Relaxed structures: WSi2 on InAlAs2(110)

The contact is strained to fit the semiconductor's face, in one or more orientations, and the learned potential PET-MAD chose the terminations. DFT then relaxed each cell, with the semiconductor's middle held.

A periodic cell with two interfaces (Al25As48In24Si69W35), relaxed in r2SCAN:
201
Lattice="-8.3112 0 0 -4.1556 -11.8026 0 1.0266 5.4376 39.9028" pbc="T T T"
As -10.389 -10.455 1.039
As -6.233 -10.455 1.039
Al -8.311 -5.901 1.039
Al -4.156 -5.901 1.039
As -6.233 -4.554 1.039
As -2.078 -4.554 1.039
Al -8.311 0 1.039
Al -4.156 0 1.039
In -10.389 -8.852 3.117
In -6.233 -8.852 3.117
As -8.311 -7.249 3.117
As -4.156 -7.249 3.117
In -6.233 -2.951 3.117
In -2.078 -2.951 3.117
As -8.311 -1.348 3.117
As -4.156 -1.348 3.117
As -10.389 -10.455 5.194
As -6.233 -10.455 5.194
Al -8.311 -5.901 5.194
Al -4.156 -5.901 5.194
As -6.233 -4.554 5.194
As -2.078 -4.554 5.194
Al -8.311 0 5.194
Al -4.156 0 5.194
As -8.34 -7.256 7.216
As -8.324 -1.407 7.182
In -10.393 -8.871 7.302
In -6.248 -8.812 7.254
As -4.148 -7.262 7.254
In -2.114 -2.936 7.256
As -4.173 -1.333 7.318
In -6.233 -2.982 7.36
Al -8.411 0.013 9.166
Al -4.131 -5.961 9.349
Al -8.395 -5.929 9.284
As -2.128 -4.543 9.321
Al -4.102 0.135 9.328
As -6.302 1.258 9.331
As -6.2 -10.334 9.36
As -6.259 -4.662 9.458
As -8.517 -7.608 11.058
As -8.334 -1.474 11.055
As -3.999 -7.25 11.499
In -6.261 -8.822 11.559
In -10.516 -9.335 11.695
In -2.02 -3.38 11.653
As -3.824 -0.742 11.722
In -6.396 -4.122 12.018
Al -6.284 -0.847 12.303
Si -8.489 -7.315 13.407
Si -4.45 -5.691 13.402
Si -8.614 -0.695 13.35
Si -4.35 1.053 13.43
Si -8.55 -4.09 13.522
Si -4.444 -2.449 13.489
Si -4.467 -9.156 13.639
W -11.026 -7.405 14.335
W -6.838 1.016 14.25
W -6.856 -9.109 14.386
W -2.711 -4.031 14.366
W -6.837 -2.375 14.42
W -2.715 -0.685 14.359
W -6.835 -5.692 14.451
Si -9.267 -9.063 15.248
Si -5.106 -7.37 15.262
Si -9.259 -5.731 15.275
Si -9.249 -2.357 15.258
Si -5.087 -0.67 15.278
Si -0.959 0.958 15.288
Si -5.079 -4.054 15.358
Si -11.612 -9.081 16.249
Si -3.314 0.999 16.241
Si -7.467 -7.42 16.265
Si -3.299 -5.749 16.254
Si -7.464 -4.06 16.301
Si -3.294 -2.346 16.251
Si -7.456 -0.68 16.258
W -5.707 1.008 17.236
W -5.697 -9.114 17.259
W -9.856 -7.424 17.27
W -5.69 -5.739 17.297
W -9.856 -4.044 17.275
W -5.692 -2.354 17.286
W -1.533 -0.664 17.269
Si -8.09 -9.105 18.227
Si -3.934 -7.419 18.241
Si -8.091 -5.737 18.249
Si -3.93 -4.041 18.245
Si -8.088 -2.353 18.241
Si -3.928 -0.671 18.239
Si -8.086 1.017 18.23
Si -10.44 -9.105 19.201
Si -6.284 -7.426 19.207
Si -10.441 -5.732 19.206
Si -6.284 -4.044 19.215
Si -2.127 -2.357 19.207
Si -6.283 -0.666 19.203
Si -2.126 1.017 19.202
W -8.671 -7.424 20.206
W -4.515 -5.735 20.208
W -8.672 -4.042 20.203
W -4.511 -2.353 20.208
W -8.666 -0.67 20.202
W -4.515 1.014 20.187
W -0.355 2.698 20.202
Si -11.054 -7.418 21.192
Si -6.902 -5.742 21.196
Si -2.749 -4.038 21.191
Si -6.897 -2.35 21.189
Si -2.744 -0.671 21.189
Si -6.896 1.016 21.186
Si -2.745 2.7 21.187
Si -9.257 -2.352 22.15
Si -5.101 -7.42 22.155
Si -9.258 -5.736 22.152
Si -5.098 -4.042 22.156
Si -5.096 -0.662 22.166
Si -0.937 1.014 22.155
Si -5.093 2.692 22.171
W -7.49 -7.426 23.144
W -3.338 -5.731 23.131
W -7.498 -4.05 23.122
W -3.331 -2.351 23.147
W -7.477 -0.67 23.137
W -3.335 1.016 23.11
W -7.475 2.69 23.148
Si -5.733 -5.723 24.135
Si -9.898 -4.046 24.114
Si -5.705 -2.357 24.147
Si -1.566 -0.665 24.132
Si -1.572 2.693 24.124
Si -9.865 -7.419 24.154
Si -5.716 1.013 24.19
Si -8.063 -2.353 25.044
Si -3.933 -7.443 25.05
Si -8.096 -5.724 25.097
Si -3.942 -4.069 25.136
Si -3.948 -0.556 25.149
Si -8.082 1.032 25.121
Si -3.916 2.546 25.193
W -6.326 -7.419 26.036
W -6.339 -4.051 26.008
W -2.213 -2.34 26.043
W -2.064 0.997 25.996
W -10.492 -5.731 26.057
W -6.354 -0.676 26.103
W -6.328 2.737 26.117
Si -8.719 -7.477 26.793
Si -4.647 -2.375 26.845
Si -8.77 -0.815 26.843
Si -4.617 -5.8 26.946
Si -8.787 -3.963 26.879
Si -0.464 2.722 26.989
Al -3.239 -0.462 27.952
As -5.34 1.08 27.962
Al -11.148 -7.364 28.122
Al -7.055 -6.551 28.547
As -9.387 -5.471 28.614
As -5.675 -4.544 28.564
As -1.128 1.004 28.608
Al -7.246 -0.333 28.736
In -9.512 -3.384 30.405
As -3.116 -1.557 30.382
In -5.344 2.319 30.476
As -7.337 4.045 30.543
As -7.36 -1.829 30.644
As -3.255 3.984 30.631
In -5.114 -3.176 30.693
In -1.134 2.545 30.761
Al -7.332 -6.354 32.621
Al -3.111 -6.347 32.618
As -9.387 -4.952 32.567
As -5.209 -5.01 32.588
Al -3.13 -0.481 32.613
As -5.223 0.84 32.629
Al -7.313 -0.472 32.671
As -1.063 0.848 32.704
In -9.362 -3.414 34.708
In -5.207 -3.414 34.708
As -7.285 -1.811 34.708
As -3.129 -1.811 34.708
In -5.207 2.487 34.708
In -1.051 2.487 34.708
As -7.285 4.09 34.708
As -3.129 4.09 34.708
Al -7.285 -6.365 36.786
Al -3.129 -6.365 36.786
As -9.362 -5.017 36.786
As -5.207 -5.017 36.786
Al -7.285 -0.464 36.786
Al -3.129 -0.464 36.786
As -5.207 0.884 36.786
As -1.051 0.884 36.786
In -9.362 -3.414 38.864
In -5.207 -3.414 38.864
As -7.285 -1.811 38.864
As -3.129 -1.811 38.864
In -5.207 2.487 38.864
In -1.051 2.487 38.864
As -7.285 4.09 38.864
As -3.129 4.09 38.864

A periodic cell with two interfaces (Al24As49In25Si70W36), relaxed in r2SCAN:
204
Lattice="8.3112 5.9013 0 -8.3112 5.9013 0 -1.394 -4.7008 41.731" pbc="T T T"
Al 0 0 1.039
As -2.078 1.348 1.039
Al -4.156 5.901 1.039
Al 0 5.901 1.039
Al 4.156 5.901 1.039
As -6.233 7.249 1.039
As -2.078 7.249 1.039
As 2.078 7.249 1.039
In -2.078 2.951 3.117
In 2.078 2.951 3.117
As -4.156 4.554 3.117
As 0 4.554 3.117
As 4.156 4.554 3.117
In -2.078 8.852 3.117
In 2.078 8.852 3.117
As 0 10.455 3.117
Al 0 0 5.194
As -2.078 1.348 5.194
As 2.078 1.348 5.194
Al -4.156 5.901 5.194
Al 0 5.901 5.194
Al 4.156 5.901 5.194
As -2.078 7.249 5.194
As 2.078 7.249 5.194
As 0.011 4.54 7.241
In -2.066 8.904 7.227
In -2.073 2.927 7.309
In 2.102 2.976 7.252
As -4.136 4.537 7.263
As 4.162 4.592 7.315
In 2.093 8.835 7.303
As 0.017 10.46 7.271
As 2.085 1.272 9.232
Al -0.02 0.022 9.342
Al 0.052 5.903 9.293
Al -4.065 5.984 9.264
As -1.99 7.278 9.256
As -2.094 1.365 9.442
Al 4.141 5.881 9.462
As 2.118 7.299 9.454
As 0.052 4.505 11.313
In 1.959 2.646 11.415
In -6.062 3.229 11.374
As 4.045 4.288 11.416
As -8.324 4.575 11.405
As -3.952 4.854 11.42
In -2.042 8.77 11.377
In -2.29 2.783 11.694
In 0.787 6.177 13.334
Si -0.004 -0.969 13.813
Si -2.824 1.017 13.778
Si 1.816 1.554 13.8
Si 3.734 4.336 13.841
Si -3.862 5.558 13.8
Si -5.645 2.833 13.879
Si -1.911 8.133 13.858
Si -0.94 3.606 13.998
W -0.498 1.282 15.132
W 4.09 1.979 15.111
W -3.302 3.265 15.126
W 5.974 4.592 15.132
W -6.069 5.227 15.121
W 3.207 6.519 15.146
W 0.354 8.525 15.143
W 1.376 3.852 15.174
W -1.563 5.892 15.168
Si 0.843 6.195 16.307
Si -0.054 -1.019 16.382
Si -2.839 0.962 16.352
Si 1.799 1.622 16.368
Si -5.615 2.923 16.373
Si -0.971 3.603 16.418
Si 3.663 4.237 16.392
Si -3.779 5.568 16.38
Si -1.927 8.2 16.381
Si -0.521 1.289 17.684
Si 4.088 1.947 17.678
Si -3.305 3.259 17.675
Si 1.33 3.923 17.687
Si 5.943 4.587 17.681
Si -6.072 5.224 17.679
Si -1.456 5.893 17.687
Si 3.161 6.537 17.68
Si 0.394 8.492 17.676
W -0.064 -1 18.976
W -2.828 0.967 18.968
W 1.784 1.618 18.973
W -5.613 2.931 18.963
W -0.99 3.582 18.97
W 3.64 4.244 18.974
W -3.769 5.558 18.965
W 0.854 6.209 18.954
W -1.919 8.186 18.977
Si -0.526 1.29 20.248
Si 4.089 1.953 20.235
Si -3.3 3.262 20.232
Si 1.325 3.914 20.237
Si 5.941 4.573 20.249
Si -6.067 5.23 20.239
Si -1.452 5.891 20.235
Si 3.168 6.538 20.235
Si 0.396 8.509 20.232
Si -0.06 -1.001 21.585
Si -2.836 0.973 21.58
Si 1.787 1.624 21.578
Si -5.607 2.928 21.569
Si -0.987 3.599 21.579
Si 3.629 4.249 21.582
Si -3.757 5.549 21.57
Si 0.861 6.212 21.565
Si -1.912 8.179 21.577
W -5.157 0.642 22.838
W 4.096 1.947 22.838
W -7.905 2.597 22.832
W -3.3 3.259 22.828
W 1.32 3.919 22.834
W -6.061 5.228 22.835
W -1.449 5.893 22.832
W -2.376 -1.324 22.867
W -0.529 1.3 22.868
Si -0.072 -0.985 24.133
Si -2.822 0.954 24.139
Si 1.764 1.614 24.134
Si -5.607 2.931 24.132
Si -0.992 3.584 24.131
Si 3.639 4.249 24.137
Si -3.747 5.561 24.122
Si 0.858 6.219 24.134
Si -1.906 8.202 24.126
Si 4.059 1.927 25.394
Si -7.918 2.63 25.421
Si -3.318 3.235 25.411
Si 1.29 3.917 25.422
Si -6.055 5.189 25.445
Si -1.447 5.87 25.443
Si -2.376 -1.321 25.543
Si -5.13 0.632 25.457
Si -0.514 1.329 25.568
W -1.021 3.677 26.647
W 0.027 -1.02 26.665
W -2.893 1.004 26.671
W 1.831 1.609 26.652
W 6.39 2.246 26.671
W -5.604 2.941 26.692
W 3.547 4.217 26.72
W -3.747 5.494 26.68
W 0.866 6.231 26.685
Si 4.079 1.8 27.864
Si -8.006 2.675 27.94
Si 1.206 3.791 27.941
Si -5.102 0.492 28.02
Si -3.265 3.229 27.963
Si 2.245 -0.564 28.067
Si -1.493 5.904 28.051
Si 5.381 3.81 28.458
As -1.497 -0.187 28.571
Al 2.544 0.923 30.12
As 0.763 2.712 30.135
Al -5.468 1.225 30.33
As 4.775 2.347 30.347
As -7.703 2.371 30.285
As -3.459 2.723 30.317
Al -1.438 6.845 30.347
Al -1.381 1.392 30.404
In 0.639 -1.761 32.28
In -3.492 -1.725 32.382
As -5.541 -0.125 32.395
As -1.395 -0.106 32.389
As 2.686 -0.125 32.372
In 0.727 4.141 32.355
In -3.516 4.244 32.428
As -1.374 5.697 32.498
As 4.836 2.541 34.442
As -7.629 2.579 34.418
As -3.487 2.56 34.447
As 0.676 2.554 34.449
Al -5.556 1.215 34.472
Al -1.406 1.208 34.478
Al 2.735 1.201 34.461
Al -1.376 7.119 34.486
In -3.472 -1.75 36.537
In 0.684 -1.75 36.537
As -5.55 -0.147 36.537
As -1.394 -0.147 36.537
As 2.762 -0.147 36.537
In -3.472 4.151 36.537
In 0.684 4.151 36.537
As -1.394 5.754 36.537
Al -5.55 1.2 38.614
Al -1.394 1.2 38.614
Al 2.762 1.2 38.614
As -7.627 2.548 38.614
As -3.472 2.548 38.614
As 0.684 2.548 38.614
As 4.839 2.548 38.614
Al -1.394 7.102 38.614
In -3.472 -1.75 40.692
In 0.684 -1.75 40.692
As -5.55 -0.147 40.692
As -1.394 -0.147 40.692
As 2.762 -0.147 40.692
In -3.472 4.151 40.692
In 0.684 4.151 40.692
As -1.394 5.754 40.692
